Relaxed structures: Pm-3m NbRh3(110) on P63/mmc BN(0001)

4 cells of NbRh3(110) on 15 of BN(0001), with [001] along [11-20]; the film is strained by −0.8% and −2.8% in the plane and +1.7% along its normal. The learned potential PET-MAD placed the film on the substrate, for up to three pairs of terminations. DFT then relaxed up to 6 Å on each side of the interface, with the rest of the substrate held and the rest of the film rigid, and the same atoms of each slab alone.

The interface (90 B, 90 N, 20 Nb and 60 Rh atoms), relaxed in r2SCAN+rVV10:
260
Lattice="-7.5069 0 0 3.7534 -10.8352 0 0 0 44.8" pbc="T T F"
N -2.486 -10.113 6.795
N 0.016 -10.113 6.795
N 2.519 -10.113 6.795
B -3.737 -9.39 6.796
B -1.235 -9.39 6.796
B 1.268 -9.39 6.796
N -3.737 -7.946 6.795
N -1.235 -7.946 6.795
N 1.268 -7.946 6.795
B -4.988 -7.223 6.796
B -2.486 -7.223 6.796
B 0.017 -7.223 6.796
N -4.988 -5.779 6.795
N -2.486 -5.779 6.795
N 0.016 -5.779 6.795
B -3.737 -5.056 6.796
B -1.235 -5.056 6.796
B 1.268 -5.056 6.796
N -6.239 -3.611 6.795
N -3.737 -3.611 6.795
N -1.235 -3.611 6.795
B -4.988 -2.889 6.796
B -2.486 -2.889 6.796
B 0.017 -2.889 6.796
N -4.988 -1.444 6.795
N -2.486 -1.444 6.795
N 0.016 -1.444 6.795
B -6.239 -0.722 6.796
B -3.737 -0.722 6.796
B -1.234 -0.722 6.796
B -2.512 -10.122 10.119
B -0.01 -10.122 10.119
B 2.493 -10.122 10.119
N -3.763 -9.4 10.119
N -1.261 -9.4 10.119
N 1.241 -9.4 10.119
B -3.763 -7.955 10.119
B -1.261 -7.955 10.119
B 1.242 -7.955 10.119
N -2.512 -7.233 10.119
N -0.01 -7.233 10.119
N 2.493 -7.233 10.119
B -5.014 -5.788 10.119
B -2.512 -5.788 10.119
B -0.01 -5.788 10.119
N -3.763 -5.066 10.119
N -1.261 -5.066 10.119
N 1.241 -5.066 10.119
B -3.763 -3.621 10.119
B -1.261 -3.621 10.119
B 1.242 -3.621 10.119
N -5.014 -2.898 10.119
N -2.512 -2.898 10.119
N -0.01 -2.898 10.119
B -5.014 -1.454 10.119
B -2.512 -1.454 10.119
B -0.01 -1.454 10.119
N -6.266 -0.732 10.119
N -3.763 -0.732 10.119
N -1.261 -0.732 10.119
N -2.502 -10.113 13.487
N 0 -10.113 13.487
N 2.502 -10.113 13.487
B -3.753 -9.39 13.487
B -1.251 -9.39 13.487
B 1.251 -9.39 13.487
N -3.753 -7.946 13.487
N -1.251 -7.946 13.487
N 1.251 -7.946 13.487
B -2.502 -7.223 13.487
B 0 -7.223 13.487
B 2.502 -7.223 13.487
N -5.005 -5.779 13.487
N -2.502 -5.779 13.487
N 0 -5.779 13.487
B -3.753 -5.056 13.487
B -1.251 -5.056 13.487
B 1.251 -5.056 13.487
N -3.753 -3.612 13.487
N -1.251 -3.612 13.487
N 1.251 -3.612 13.487
B -5.005 -2.889 13.487
B -2.502 -2.889 13.487
B 0 -2.889 13.487
N -5.005 -1.445 13.487
N -2.502 -1.445 13.487
N 0 -1.445 13.487
B -6.256 -0.722 13.487
B -3.753 -0.722 13.487
B -1.251 -0.722 13.487
B -2.502 -10.113 16.723
B 0 -10.113 16.723
B 2.502 -10.113 16.723
N -3.753 -9.39 16.723
N -1.251 -9.39 16.723
N 1.251 -9.39 16.723
B -3.753 -7.946 16.723
B -1.251 -7.946 16.723
B 1.251 -7.946 16.723
N -2.502 -7.223 16.723
N 0 -7.223 16.723
N 2.502 -7.223 16.723
B -5.005 -5.779 16.723
B -2.502 -5.779 16.723
B 0 -5.779 16.723
N -3.753 -5.056 16.723
N -1.251 -5.056 16.723
N 1.251 -5.056 16.723
B -3.753 -3.612 16.723
B -1.251 -3.612 16.723
B 1.251 -3.612 16.723
N -5.005 -2.889 16.723
N -2.502 -2.889 16.723
N 0 -2.889 16.723
B -5.005 -1.445 16.723
B -2.502 -1.445 16.723
B 0 -1.445 16.723
N -6.256 -0.722 16.723
N -3.753 -0.722 16.723
N -1.251 -0.722 16.723
B -3.758 -9.387 20.044
B -1.256 -9.387 20.044
B 1.246 -9.387 20.044
N -3.759 -7.944 20.001
N -1.257 -7.943 20.001
N 1.246 -7.944 20.001
B -2.508 -7.22 19.987
B -0.005 -7.221 19.987
B 2.497 -7.221 19.99
N -5.01 -5.776 19.97
N -2.508 -5.776 19.971
N -0.005 -5.776 19.971
B -3.759 -5.053 19.981
B -1.256 -5.053 19.984
B 1.246 -5.053 19.981
N -3.758 -3.608 20.008
N -1.256 -3.608 20.013
N 1.246 -3.608 20.008
B -5.01 -2.886 20.03
B -2.508 -2.886 20.031
B -0.005 -2.886 20.031
N -2.507 -10.11 20.063
N -0.005 -10.11 20.064
N 2.497 -10.109 20.07
N -5.01 -1.441 20.062
N -2.508 -1.442 20.07
N -0.006 -1.442 20.07
B -6.262 -0.719 20.067
B -3.759 -0.719 20.068
B -1.257 -0.719 20.077
N 2.49 -7.268 23.133
B -5.017 -5.828 23.094
B -2.513 -5.817 23.133
B -0.014 -5.817 23.135
N -3.77 -5.103 23.099
N -1.263 -5.101 23.116
N 1.244 -5.104 23.098
B -1.264 -7.985 23.242
N -2.512 -7.26 23.174
N -0.016 -7.26 23.181
N -5.018 -2.926 23.227
N -1.264 -9.425 23.346
B -3.771 -7.97 23.305
B 1.244 -7.97 23.311
B -3.778 -3.666 23.263
B -1.264 -3.684 23.342
B 1.25 -3.667 23.261
N -2.518 -2.963 23.433
N -0.009 -2.962 23.428
B 2.49 -10.159 23.497
B -2.507 -10.145 23.513
B -0.022 -10.145 23.508
N -3.766 -9.416 23.46
N 1.238 -9.417 23.462
B -5.017 -1.508 23.469
N -6.267 -0.768 23.531
N -3.768 -0.768 23.528
N -1.263 -0.764 23.466
B -2.507 -1.504 23.583
B -0.021 -1.504 23.574
Rh -3.173 -9.04 25.778
Rh 0.681 -9.041 25.778
Rh -3.101 -6.355 25.784
Rh 0.57 -6.359 25.779
Rh -3.051 -3.574 25.758
Rh 0.545 -3.578 25.762
Rh -6.821 -0.9 25.786
Rh -3.222 -0.904 25.78
Nb -1.258 -7.676 27.048
Nb 2.496 -7.663 27.04
Nb -5.015 -2.275 27.029
Rh 2.498 -10.404 27.145
Rh -5.012 -4.961 27.101
Nb -1.257 -2.249 27.08
Rh -1.258 -10.36 27.172
Rh -1.258 -4.975 27.155
Rh -3.146 -9.022 28.471
Rh 0.62 -9.02 28.467
Rh -3.133 -6.318 28.472
Rh 0.627 -6.319 28.469
Rh -3.143 -3.615 28.466
Rh 0.616 -3.617 28.47
Rh -6.878 -0.913 28.473
Rh -3.135 -0.915 28.466
Nb -1.256 -10.377 29.822
Nb 2.495 -10.396 29.813
Rh -1.257 -7.676 29.825
Rh 2.496 -7.676 29.828
Nb -5.012 -4.964 29.807
Nb -1.259 -4.968 29.824
Rh -5.011 -2.261 29.827
Rh -1.26 -2.264 29.823
Rh -3.135 -9.032 31.21
Rh 0.619 -9.032 31.21
Rh -3.135 -6.323 31.21
Rh 0.619 -6.323 31.21
Rh -3.135 -3.614 31.21
Rh 0.619 -3.614 31.21
Rh -6.888 -0.905 31.21
Rh -3.135 -0.905 31.21
Rh -1.258 -10.386 32.597
Rh 2.495 -10.386 32.597
Nb -1.258 -7.677 32.597
Nb 2.495 -7.677 32.597
Rh -5.012 -4.968 32.597
Rh -1.258 -4.968 32.597
Nb -5.012 -2.26 32.597
Nb -1.258 -2.26 32.597
Rh -3.135 -9.034 33.981
Rh 0.618 -9.034 33.981
Rh -3.135 -6.326 33.979
Rh 0.619 -6.326 33.979
Rh -3.135 -3.616 33.981
Rh 0.618 -3.616 33.981
Rh -6.888 -0.908 33.979
Rh -3.135 -0.908 33.979
Nb -1.258 -10.386 35.361
Nb 2.495 -10.386 35.361
Rh -1.259 -7.681 35.386
Rh 2.495 -7.681 35.386
Nb -5.012 -4.969 35.361
Nb -1.258 -4.969 35.361
Rh -5.012 -2.263 35.386
Rh -1.259 -2.263 35.386
Rh -3.135 -9.022 36.799
Rh 0.619 -9.022 36.799
Rh -3.136 -6.341 36.801
Rh 0.618 -6.341 36.801
Rh -3.135 -3.605 36.799
Rh 0.619 -3.605 36.799
Rh -6.889 -0.924 36.801
Rh -3.136 -0.924 36.801
Rh -1.26 -10.393 38.031
Rh 2.493 -10.393 38.031
Nb -1.258 -7.68 37.953
Nb 2.496 -7.68 37.953
Rh -5.013 -4.975 38.031
Rh -1.26 -4.975 38.031
Nb -5.011 -2.263 37.953
Nb -1.258 -2.263 37.953

The strained slab of Pm-3m NbRh3(110) alone (20 Nb and 60 Rh atoms), relaxed in r2SCAN+rVV10:
80
Lattice="-7.5069 0 0 3.7534 -10.8352 0 0 0 25.6" pbc="T T F"
Rh -3.137 -9.077 6.687
Rh 0.617 -9.077 6.687
Rh -3.141 -6.407 6.687
Rh 0.612 -6.407 6.687
Rh -3.137 -3.659 6.687
Rh 0.617 -3.659 6.687
Rh -6.895 -0.989 6.687
Rh -3.141 -0.989 6.687
Nb -1.263 -7.741 7.892
Nb 2.49 -7.741 7.892
Nb -5.017 -2.324 7.892
Nb -1.263 -2.324 7.892
Rh -1.262 -10.451 8.013
Rh 2.491 -10.451 8.013
Rh -5.016 -5.033 8.013
Rh -1.262 -5.033 8.013
Rh -3.143 -9.097 9.362
Rh 0.61 -9.097 9.362
Rh -3.135 -6.386 9.362
Rh 0.618 -6.386 9.362
Rh -3.143 -3.68 9.362
Rh 0.61 -3.68 9.362
Rh -6.889 -0.969 9.362
Rh -3.135 -0.969 9.362
Nb -1.263 -10.45 10.703
Nb 2.491 -10.45 10.703
Rh -1.263 -7.742 10.714
Rh 2.491 -7.742 10.714
Nb -5.016 -5.032 10.703
Nb -1.263 -5.032 10.703
Rh -5.016 -2.324 10.714
Rh -1.263 -2.324 10.714
Rh -3.14 -9.096 12.086
Rh 0.614 -9.096 12.086
Rh -3.14 -6.387 12.086
Rh 0.614 -6.387 12.086
Rh -3.139 -3.678 12.086
Rh 0.614 -3.678 12.086
Rh -6.893 -0.97 12.086
Rh -3.139 -0.97 12.086
Rh -1.263 -10.45 13.473
Rh 2.491 -10.45 13.473
Nb -1.263 -7.742 13.473
Nb 2.491 -7.742 13.473
Rh -5.016 -5.033 13.473
Rh -1.263 -5.033 13.473
Nb -5.016 -2.324 13.473
Nb -1.263 -2.324 13.473
Rh -3.14 -9.098 14.857
Rh 0.614 -9.098 14.857
Rh -3.139 -6.39 14.855
Rh 0.614 -6.39 14.855
Rh -3.14 -3.681 14.857
Rh 0.614 -3.681 14.857
Rh -6.893 -0.973 14.855
Rh -3.139 -0.973 14.855
Nb -1.263 -10.451 16.237
Nb 2.49 -10.451 16.237
Nb -5.016 -5.033 16.237
Nb -1.263 -5.033 16.237
Rh -1.263 -7.745 16.262
Rh 2.49 -7.745 16.262
Rh -5.017 -2.328 16.262
Rh -1.263 -2.328 16.262
Rh -3.139 -9.087 17.675
Rh 0.614 -9.087 17.675
Rh -3.14 -6.406 17.676
Rh 0.613 -6.406 17.676
Rh -3.139 -3.669 17.675
Rh 0.614 -3.669 17.675
Rh -6.894 -0.988 17.676
Rh -3.14 -0.988 17.676
Nb -1.262 -7.744 18.829
Nb 2.491 -7.744 18.829
Nb -5.016 -2.327 18.829
Nb -1.262 -2.327 18.829
Rh -1.264 -10.457 18.906
Rh 2.489 -10.457 18.906
Rh -5.018 -5.04 18.906
Rh -1.265 -5.04 18.906

The interface (90 B, 90 N, 20 Nb and 60 Rh atoms), relaxed in r2SCAN+rVV10:
260
Lattice="-7.5069 0 0 3.7534 -10.8352 0 0 0 44.8" pbc="T T F"
N -2.486 -10.113 6.713
N 0.016 -10.113 6.713
N 2.519 -10.113 6.713
B -3.737 -9.39 6.714
B -1.235 -9.39 6.714
B 1.268 -9.39 6.714
N -3.737 -7.946 6.713
N -1.235 -7.946 6.713
N 1.268 -7.946 6.713
B -4.988 -7.223 6.714
B -2.486 -7.223 6.714
B 0.017 -7.223 6.714
N -4.988 -5.779 6.713
N -2.486 -5.779 6.713
N 0.016 -5.779 6.713
B -3.737 -5.056 6.714
B -1.235 -5.056 6.714
B 1.268 -5.056 6.714
N -6.239 -3.611 6.713
N -3.737 -3.611 6.713
N -1.235 -3.611 6.713
B -4.988 -2.889 6.714
B -2.486 -2.889 6.714
B 0.017 -2.889 6.714
N -4.988 -1.444 6.713
N -2.486 -1.444 6.713
N 0.016 -1.444 6.713
B -6.239 -0.722 6.714
B -3.737 -0.722 6.714
B -1.234 -0.722 6.714
B -2.512 -10.122 10.037
B -0.01 -10.122 10.037
B 2.493 -10.122 10.037
N -3.763 -9.4 10.037
N -1.261 -9.4 10.037
N 1.241 -9.4 10.037
B -3.763 -7.955 10.037
B -1.261 -7.955 10.037
B 1.242 -7.955 10.037
N -2.512 -7.233 10.037
N -0.01 -7.233 10.037
N 2.493 -7.233 10.037
B -5.014 -5.788 10.037
B -2.512 -5.788 10.037
B -0.01 -5.788 10.037
N -3.763 -5.066 10.037
N -1.261 -5.066 10.037
N 1.241 -5.066 10.037
B -3.763 -3.621 10.037
B -1.261 -3.621 10.037
B 1.242 -3.621 10.037
N -5.014 -2.898 10.037
N -2.512 -2.898 10.037
N -0.01 -2.898 10.037
B -5.014 -1.454 10.037
B -2.512 -1.454 10.037
B -0.01 -1.454 10.037
N -6.266 -0.732 10.037
N -3.763 -0.732 10.037
N -1.261 -0.732 10.037
N -2.502 -10.113 13.405
N 0 -10.113 13.405
N 2.502 -10.113 13.405
B -3.753 -9.39 13.405
B -1.251 -9.39 13.405
B 1.251 -9.39 13.405
N -3.753 -7.946 13.405
N -1.251 -7.946 13.405
N 1.251 -7.946 13.405
B -2.502 -7.223 13.405
B 0 -7.223 13.405
B 2.502 -7.223 13.405
N -5.005 -5.779 13.405
N -2.502 -5.779 13.405
N 0 -5.779 13.405
B -3.753 -5.056 13.405
B -1.251 -5.056 13.405
B 1.251 -5.056 13.405
N -3.753 -3.612 13.405
N -1.251 -3.612 13.405
N 1.251 -3.612 13.405
B -5.005 -2.889 13.405
B -2.502 -2.889 13.405
B 0 -2.889 13.405
N -5.005 -1.445 13.405
N -2.502 -1.445 13.405
N 0 -1.445 13.405
B -6.256 -0.722 13.405
B -3.753 -0.722 13.405
B -1.251 -0.722 13.405
B -2.502 -10.113 16.641
B 0 -10.113 16.641
B 2.502 -10.113 16.641
N -3.753 -9.39 16.641
N -1.251 -9.39 16.641
N 1.251 -9.39 16.641
B -3.753 -7.946 16.641
B -1.251 -7.946 16.641
B 1.251 -7.946 16.641
N -2.502 -7.223 16.641
N 0 -7.223 16.641
N 2.502 -7.223 16.641
B -5.005 -5.779 16.641
B -2.502 -5.779 16.641
B 0 -5.779 16.641
N -3.753 -5.056 16.641
N -1.251 -5.056 16.641
N 1.251 -5.056 16.641
B -3.753 -3.612 16.641
B -1.251 -3.612 16.641
B 1.251 -3.612 16.641
N -5.005 -2.889 16.641
N -2.502 -2.889 16.641
N 0 -2.889 16.641
B -5.005 -1.445 16.641
B -2.502 -1.445 16.641
B 0 -1.445 16.641
N -6.256 -0.722 16.641
N -3.753 -0.722 16.641
N -1.251 -0.722 16.641
N -4.977 -1.422 19.84
N -2.472 -1.424 19.845
N 0.027 -1.427 19.845
N -2.475 -10.092 19.899
N 0.029 -10.092 19.898
N 2.531 -10.091 19.906
B -3.725 -9.368 19.925
B -1.222 -9.37 19.92
B 1.28 -9.368 19.925
N -2.474 -5.755 19.949
N 0.03 -5.758 19.948
B -3.728 -5.038 19.922
B -1.221 -5.036 19.919
B 1.279 -5.033 19.921
N -6.223 -3.59 19.866
N -3.724 -3.595 19.866
N -1.224 -3.592 19.866
B -4.972 -2.868 19.852
B -2.474 -2.869 19.855
B 0.029 -2.872 19.855
B -6.23 -0.702 19.858
B -3.724 -0.702 19.857
B -1.222 -0.7 19.864
N -3.721 -7.924 19.968
N -1.222 -7.926 19.958
N 1.279 -7.924 19.968
B -4.974 -7.205 19.975
B -2.472 -7.2 19.966
B 0.028 -7.203 19.966
N -4.979 -5.759 19.957
B -4.942 -1.458 22.934
N -4.94 -2.903 22.952
N -2.438 -2.902 22.983
N 0.059 -2.904 22.979
B -2.437 -1.453 22.997
B 0.06 -1.457 22.991
N -6.193 -0.733 22.962
N -3.694 -0.731 22.962
N -1.187 -0.729 23.014
B -6.189 -3.602 23.113
B -3.694 -3.608 23.106
B -1.189 -3.62 23.071
B -2.43 -10.142 23.171
B 0.057 -10.142 23.182
N -1.186 -9.403 23.209
N -1.192 -5.055 23.256
B 2.569 -10.167 23.358
B -1.186 -7.955 23.369
N -2.435 -7.233 23.415
N 0.061 -7.231 23.42
B -2.433 -5.789 23.404
B 0.049 -5.788 23.409
N -3.691 -5.034 23.408
N 1.307 -5.027 23.427
N -3.671 -9.452 23.503
N 1.301 -9.458 23.522
N -4.941 -7.229 23.511
B -4.945 -5.792 23.489
B -3.685 -7.96 23.674
B 1.309 -7.962 23.701
Rh -2.985 -7.167 25.832
Rh 0.733 -7.165 25.838
Rh -6.756 -1.726 25.905
Rh -3.002 -1.734 25.903
Nb 0.777 -9.85 25.953
Nb -3.034 -9.845 25.953
Nb -3.013 -4.448 25.956
Nb 0.765 -4.442 25.959
Rh -1.123 -8.51 27.125
Rh 2.624 -8.495 27.126
Rh -4.881 -5.794 27.1
Rh -1.123 -5.791 27.136
Rh -4.877 -3.104 27.077
Rh -1.126 -3.107 27.098
Rh -4.877 -0.356 27.091
Rh -1.128 -0.356 27.089
Rh -2.999 -9.858 28.564
Rh 0.748 -9.857 28.572
Nb -2.995 -7.152 28.568
Nb 0.745 -7.15 28.581
Rh -3.004 -4.441 28.555
Rh 0.753 -4.436 28.561
Nb -6.751 -1.731 28.569
Nb -3.006 -1.73 28.572
Rh -1.127 -0.374 29.949
Rh -1.125 -8.51 29.961
Rh 2.631 -8.513 29.956
Rh -4.88 -5.786 29.951
Rh -1.127 -5.785 29.959
Rh -4.876 -3.091 29.956
Rh -1.124 -3.091 29.953
Rh -4.882 -0.373 29.958
Nb -3.002 -9.858 31.336
Nb 0.752 -9.858 31.336
Rh -3.002 -7.15 31.336
Rh 0.752 -7.15 31.336
Nb -3.002 -4.441 31.336
Nb 0.752 -4.441 31.336
Rh -6.755 -1.732 31.336
Rh -3.002 -1.732 31.336
Rh -1.125 -8.504 32.723
Rh 2.628 -8.504 32.723
Rh -4.878 -5.795 32.723
Rh -1.125 -5.795 32.723
Rh -4.878 -3.086 32.723
Rh -1.125 -3.086 32.723
Rh -4.878 -0.378 32.723
Rh -1.125 -0.378 32.723
Rh -3.001 -9.859 34.074
Rh 0.752 -9.859 34.074
Nb -3.002 -7.148 34.111
Nb 0.751 -7.148 34.111
Rh -3.001 -4.441 34.074
Rh 0.752 -4.441 34.074
Nb -6.755 -1.73 34.111
Nb -3.002 -1.73 34.111
Rh -1.124 -8.507 35.454
Rh 2.629 -8.507 35.454
Rh -4.878 -5.793 35.453
Rh -1.125 -5.793 35.453
Rh -4.878 -3.09 35.454
Rh -1.124 -3.09 35.454
Rh -4.878 -0.376 35.453
Rh -1.125 -0.376 35.453
Rh -3.001 -7.149 36.789
Rh 0.753 -7.149 36.789
Rh -6.754 -1.732 36.789
Rh -3.001 -1.732 36.789
Nb -3.002 -9.858 36.907
Nb 0.751 -9.858 36.907
Nb -3.002 -4.441 36.907
Nb 0.751 -4.441 36.907
Rh -1.124 -8.522 38.116
Rh 2.629 -8.522 38.116
Rh -4.876 -5.784 38.116
Rh -1.122 -5.784 38.116
Rh -4.877 -3.104 38.116
Rh -1.124 -3.104 38.116
Rh -4.876 -0.366 38.116
Rh -1.122 -0.366 38.116

The strained slab of Pm-3m NbRh3(110) alone (20 Nb and 60 Rh atoms), relaxed in r2SCAN+rVV10:
80
Lattice="-7.5069 0 0 3.7534 -10.8352 0 0 0 25.6" pbc="T T F"
Rh -2.955 -7.129 6.671
Rh 0.798 -7.129 6.671
Rh -6.709 -1.711 6.671
Rh -2.955 -1.711 6.671
Nb -2.955 -9.838 6.788
Nb 0.798 -9.837 6.788
Nb -2.956 -4.42 6.788
Nb 0.798 -4.42 6.788
Rh -1.077 -8.488 7.89
Rh 2.676 -8.489 7.89
Rh -4.834 -5.769 7.89
Rh -1.08 -5.769 7.89
Rh -4.83 -3.071 7.89
Rh -1.077 -3.071 7.89
Rh -4.834 -0.351 7.89
Rh -1.08 -0.351 7.89
Rh -2.955 -9.837 9.329
Rh 0.798 -9.837 9.329
Rh -2.955 -4.42 9.329
Rh 0.798 -4.42 9.329
Nb -2.955 -7.128 9.366
Nb 0.798 -7.128 9.366
Nb -6.709 -1.711 9.366
Nb -2.955 -1.711 9.366
Rh -1.077 -8.49 10.745
Rh 2.677 -8.49 10.745
Rh -4.834 -5.767 10.745
Rh -1.081 -5.767 10.745
Rh -4.83 -3.073 10.745
Rh -1.077 -3.073 10.745
Rh -4.834 -0.349 10.745
Rh -1.081 -0.349 10.745
Nb -2.955 -9.837 12.127
Nb 0.798 -9.837 12.127
Rh -2.955 -7.128 12.127
Rh 0.798 -7.128 12.127
Nb -2.955 -4.42 12.127
Nb 0.798 -4.42 12.127
Rh -6.709 -1.711 12.127
Rh -2.955 -1.711 12.127
Rh -1.079 -8.483 13.514
Rh 2.675 -8.483 13.514
Rh -4.832 -5.774 13.514
Rh -1.079 -5.774 13.514
Rh -4.832 -3.065 13.514
Rh -1.079 -3.065 13.514
Rh -4.832 -0.356 13.514
Rh -1.079 -0.356 13.514
Rh -2.955 -9.837 14.865
Rh 0.798 -9.837 14.865
Nb -2.956 -7.127 14.903
Nb 0.798 -7.127 14.903
Rh -2.955 -4.42 14.865
Rh 0.798 -4.42 14.865
Nb -6.709 -1.709 14.903
Nb -2.956 -1.709 14.903
Rh -1.078 -8.486 16.245
Rh 2.676 -8.486 16.245
Rh -4.832 -5.772 16.244
Rh -1.079 -5.772 16.244
Rh -4.831 -3.069 16.245
Rh -1.078 -3.069 16.245
Rh -4.832 -0.355 16.244
Rh -1.079 -0.355 16.244
Rh -2.954 -7.128 17.58
Rh 0.799 -7.128 17.58
Rh -6.708 -1.71 17.58
Rh -2.954 -1.71 17.58
Nb -2.956 -9.837 17.698
Nb 0.798 -9.837 17.698
Nb -2.956 -4.42 17.698
Nb 0.798 -4.42 17.698
Rh -1.078 -8.501 18.907
Rh 2.676 -8.501 18.907
Rh -4.83 -5.762 18.907
Rh -1.076 -5.762 18.907
Rh -4.831 -3.083 18.907
Rh -1.078 -3.083 18.907
Rh -4.83 -0.345 18.907
Rh -1.076 -0.345 18.907
